Relaxed structures from a DFT study of Cu at the Σ5 (310)[001] symmetric tilt grain boundary in fcc Rh

They can include metastable forms and reference structures, such as a clean host or a free molecule. Learned potentials proposed many of the starting structures, and made any amorphous part.

A slab (CuRh151), relaxed in r2SCAN with the first 24 atoms held:
152
Lattice="7.6012 6.0093 0 -7.6012 6.0093 0 0 0 35.29" pbc="T T F"
Rh -1.902 2.07 15.888
Rh 1.899 2.069 15.888
Rh -1.902 8.079 15.888
Rh 1.899 8.079 15.888
Rh -3.802 3.863 16.633
Rh -0.002 3.863 16.633
Rh 3.799 3.863 16.633
Rh -0.002 9.872 16.633
Rh -5.702 5.768 17.058
Rh -1.902 5.768 17.058
Rh 1.899 5.768 17.058
Rh 5.699 5.768 17.058
Rh -1.902 2.848 18.229
Rh 1.899 2.848 18.229
Rh -1.902 8.857 18.229
Rh 1.899 8.857 18.229
Rh -0.002 0.94 18.611
Rh -3.802 6.949 18.611
Rh -0.002 6.949 18.611
Rh 3.799 6.949 18.611
Rh -5.702 5.164 19.42
Rh -1.902 5.164 19.42
Rh 1.899 5.164 19.42
Rh 5.699 5.164 19.42
Rh -1.906 3.291 6.493
Rh 1.895 3.291 6.493
Rh -1.906 9.3 6.493
Rh 1.895 9.3 6.493
Rh -3.805 5.057 7.042
Rh -0.005 5.057 7.041
Rh 3.796 5.057 7.041
Rh -0.005 11.066 7.042
Rh -5.705 6.87 7.572
Rh -1.904 6.87 7.572
Rh 1.896 6.87 7.572
Rh 5.697 6.87 7.572
Rh -0.005 2.652 8.118
Rh -3.806 8.661 8.119
Rh -0.005 8.661 8.118
Rh 3.795 8.661 8.119
Rh -1.906 4.493 8.758
Rh 1.895 4.493 8.758
Rh -1.905 10.503 8.758
Rh 1.895 10.503 8.758
Rh -0.004 0.302 9.364
Rh -3.804 6.311 9.364
Rh -0.004 6.311 9.364
Rh 3.797 6.311 9.364
Rh -1.904 2.077 9.946
Rh 1.897 2.077 9.945
Rh -1.904 8.086 9.945
Rh 1.897 8.086 9.945
Rh -3.804 3.882 10.554
Rh -0.004 3.882 10.555
Rh 3.797 3.882 10.555
Rh -0.004 9.891 10.555
Rh -5.704 5.674 11.14
Rh -1.903 5.674 11.14
Rh 1.897 5.674 11.14
Rh 5.698 5.674 11.14
Rh -0.003 1.472 11.761
Rh -3.804 7.481 11.761
Rh -0.003 7.481 11.761
Rh 3.797 7.481 11.761
Rh -1.903 3.264 12.36
Rh 1.898 3.264 12.36
Rh -1.902 9.273 12.36
Rh 1.898 9.273 12.36
Rh -3.803 5.068 12.95
Rh -0.003 5.068 12.95
Rh 3.798 5.068 12.95
Rh -0.003 11.077 12.95
Rh -5.704 6.869 13.543
Rh -1.904 6.868 13.543
Rh 1.897 6.869 13.543
Rh 5.698 6.869 13.543
Rh -0.003 2.662 14.161
Rh -3.804 8.671 14.161
Rh -0.003 8.671 14.161
Rh 3.798 8.671 14.161
Rh -1.902 4.473 14.779
Rh 1.899 4.473 14.779
Rh -1.902 10.483 14.779
Rh 1.899 10.483 14.778
Rh -0.001 0.261 15.371
Rh -3.802 6.271 15.371
Rh -0.001 6.271 15.371
Rh 3.8 6.27 15.371
Rh -3.8 3.354 19.918
Rh -0.003 3.354 19.918
Rh 3.799 3.355 19.918
Rh -0.001 9.365 19.918
Rh -1.902 1.556 20.506
Rh 1.899 1.558 20.496
Rh -1.902 7.568 20.497
Rh 1.898 7.567 20.496
Rh -3.804 5.758 21.128
Rh -0.003 5.758 21.128
Rh 3.797 5.758 21.127
Rh -0.002 11.767 21.127
Rh -1.904 3.953 21.747
Rh 1.897 3.953 21.746
Rh -1.904 9.961 21.748
Rh 1.896 9.962 21.746
Rh 0.004 2.155 22.339
Rh -3.805 8.159 22.334
Rh -0.002 8.159 22.335
Rh 3.791 8.164 22.339
Rh -5.706 6.356 22.928
Rh -1.903 6.36 22.926
Rh 1.9 6.356 22.927
Rh 5.698 6.364 22.915
Rh -3.804 4.567 23.527
Rh -0.004 4.567 23.527
Rh 3.799 4.562 23.529
Rh -0.006 10.571 23.529
Rh -1.904 2.766 24.149
Rh 1.894 2.755 24.142
Rh 1.9 8.764 24.141
Rh -1.904 8.766 24.153
Rh -0.008 0.963 24.73
Rh -3.806 6.976 24.732
Rh -0.003 6.976 24.733
Rh 3.8 6.971 24.73
Rh -5.71 5.169 25.343
Rh -1.904 5.179 25.347
Rh 1.9 5.17 25.342
Rh 5.697 5.162 25.33
Rh -3.806 3.395 25.921
Rh -0.004 3.396 25.921
Rh 3.797 3.39 25.924
Rh -0.006 9.4 25.924
Rh -1.906 1.57 26.526
Rh 1.888 1.572 26.527
Rh -1.905 7.595 26.53
Rh 1.901 7.581 26.528
Rh -3.81 5.744 27.169
Rh -0.002 5.744 27.169
Rh 3.819 5.732 27.153
Rh -0.031 11.741 27.154
Rh -1.906 3.947 27.713
Rh 1.904 3.951 27.706
Cu -1.907 9.957 27.746
Rh 1.887 9.961 27.706
Rh -0.004 2.135 28.242
Rh -3.82 8.138 28.246
Rh 0.009 8.139 28.246
Rh 3.795 8.144 28.242
Rh -5.723 6.374 28.791
Rh -1.906 6.385 28.779
Rh 1.912 6.373 28.791
Rh 5.696 6.401 28.799
